Relaxed structures: I-42d ZnSiAs2(110) on Fd-3m Ge(110)

1 cell of ZnSiAs2(110) on 2 of Ge(110), with [1-1-1] along [1-1-2]; the film is strained by +3.8% and +1.2% in the plane and −1.3% along its normal. The learned potential PET-MAD placed the film on the substrate, for up to three pairs of terminations. DFT then relaxed up to 6 Å on each side of the interface, with the rest of the substrate held and the rest of the film rigid, and the same atoms of each slab alone.

The interface (24 As, 44 Ge, 4 H, 12 Si and 12 Zn atoms), relaxed in r2SCAN+rVV10:
96
Lattice="4.0008 5.658 0 -4.0008 5.658 0 0 0 60.48" pbc="T T F"
H 0.011 1.942 7.774
H -1.999 5.136 7.77
H 2.002 5.136 7.77
H 0.011 7.6 7.774
Ge 0.004 2.852 9.016
Ge -1.997 4.229 9.016
Ge 2.004 4.229 9.016
Ge 0.004 8.509 9.016
Ge 0.004 1.418 10.987
Ge -1.997 5.659 10.988
Ge 2.004 5.659 10.988
Ge 0.004 7.076 10.987
Ge 0.002 2.829 12.99
Ge -1.998 4.246 12.99
Ge 2.003 4.246 12.99
Ge 0.002 8.487 12.99
Ge 0 1.414 14.99
Ge -2 5.658 14.99
Ge 2 5.658 14.99
Ge 0 7.073 14.99
Ge 0 2.829 16.991
Ge -2 4.244 16.991
Ge 2 4.244 16.991
Ge 0 8.487 16.991
Ge 0 1.414 18.991
Ge -2 5.658 18.991
Ge 2 5.658 18.991
Ge 0 7.073 18.991
Ge 0 2.829 20.992
Ge -2 4.244 20.992
Ge 2 4.244 20.992
Ge 0 8.487 20.992
Ge 0 1.414 22.992
Ge -2 5.658 22.992
Ge 2 5.658 22.992
Ge 0 7.073 22.992
Ge 0 2.825 24.999
Ge -2.005 4.24 25.002
Ge 2 4.242 24.987
Ge -0.006 8.486 24.979
Ge -0.008 1.399 27.001
Ge -1.985 5.658 27.011
Ge 1.973 5.661 26.98
Ge -0.004 7.098 26.981
Ge 2.044 4.2 28.941
Ge 0.014 2.789 29.035
Ge -2.06 4.159 28.974
Ge -0.033 8.378 29.048
Si -0.066 1.291 30.94
As -2.035 5.583 31.025
As 2.03 5.554 30.975
Zn 0.052 6.976 30.98
As -0.047 2.706 32.864
Si -2.011 4.076 32.91
Zn 1.997 4.102 32.928
As 0.031 8.363 32.989
As -1.961 5.541 34.796
Zn -0.017 1.277 34.868
As 1.94 5.536 34.916
Si -0.005 6.929 34.875
Zn -2.018 4.112 36.808
Si 1.989 4.106 36.814
As -0.061 8.362 36.768
As 0.032 2.716 36.862
As 2.035 5.545 38.715
Si -0.007 1.276 38.763
As -2.059 5.533 38.808
Zn -0.015 6.939 38.768
As -0.061 2.704 40.669
Si -2.011 4.106 40.715
Zn 1.983 4.112 40.71
As 0.032 8.373 40.764
As -1.966 5.545 42.616
Zn -0.015 1.281 42.669
As 1.942 5.533 42.709
Si -0.007 6.934 42.664
Zn -2.018 4.112 44.611
Si 1.989 4.106 44.617
As -0.061 8.362 44.571
As 0.032 2.716 44.665
As 2.035 5.545 46.518
Si -0.007 1.276 46.566
As -2.059 5.533 46.611
Zn -0.015 6.939 46.571
As -0.055 2.716 48.478
Si -2.024 4.101 48.506
Zn 2.008 4.108 48.504
As 0.034 8.344 48.551
As -1.985 5.559 50.395
As 1.985 5.557 50.532
Si -0.001 6.91 50.48
Zn 0.017 1.36 50.552
Si 1.864 3.675 51.92
Zn -1.945 3.733 51.977
As -0.122 8.221 52.456
As 0.058 2.592 52.725

The strained slab of I-42d ZnSiAs2(110) alone (24 As, 12 Si and 12 Zn atoms), relaxed in r2SCAN+rVV10:
48
Lattice="4.0008 5.658 0 -4.0008 5.658 0 0 0 35.84" pbc="T T F"
As 2.064 5.399 6.87
As -2.135 5.383 7.174
Zn 0.055 6.511 7.646
Si -0.154 0.84 7.718
As -0.023 2.736 9.069
Si -2.016 4.073 9.136
Zn 2.031 4.174 9.054
As 0.02 8.362 9.214
Zn 0.006 1.258 11.101
As -1.963 5.503 11.056
As 1.929 5.528 11.132
Si -0.03 6.919 11.11
Zn -2.022 4.098 13.04
Si 1.985 4.092 13.046
As -0.066 8.348 13
As 0.028 2.702 13.094
As 2.031 5.531 14.947
Si -0.012 1.262 14.995
As -2.063 5.519 15.04
Zn -0.019 6.925 15
As -0.066 2.69 16.901
Si -2.016 4.092 16.947
Zn 1.978 4.098 16.942
As 0.028 8.36 16.996
As -1.97 5.531 18.848
Zn -0.019 1.267 18.901
As 1.937 5.519 18.941
Si -0.012 6.92 18.896
Zn -2.022 4.098 20.843
Si 1.985 4.092 20.848
As -0.066 8.348 20.803
As 0.028 2.702 20.897
As 2.031 5.531 22.75
Si -0.012 1.262 22.798
As -2.063 5.519 22.843
Zn -0.019 6.925 22.803
As -0.06 2.702 24.71
Si -2.028 4.087 24.738
Zn 2.004 4.094 24.736
As 0.03 8.33 24.783
As -1.989 5.545 26.627
Si -0.005 6.896 26.712
Zn 0.012 1.346 26.783
As 1.981 5.543 26.764
Zn -1.949 3.72 28.209
Si 1.86 3.662 28.152
As -0.126 8.207 28.687
As 0.054 2.579 28.957
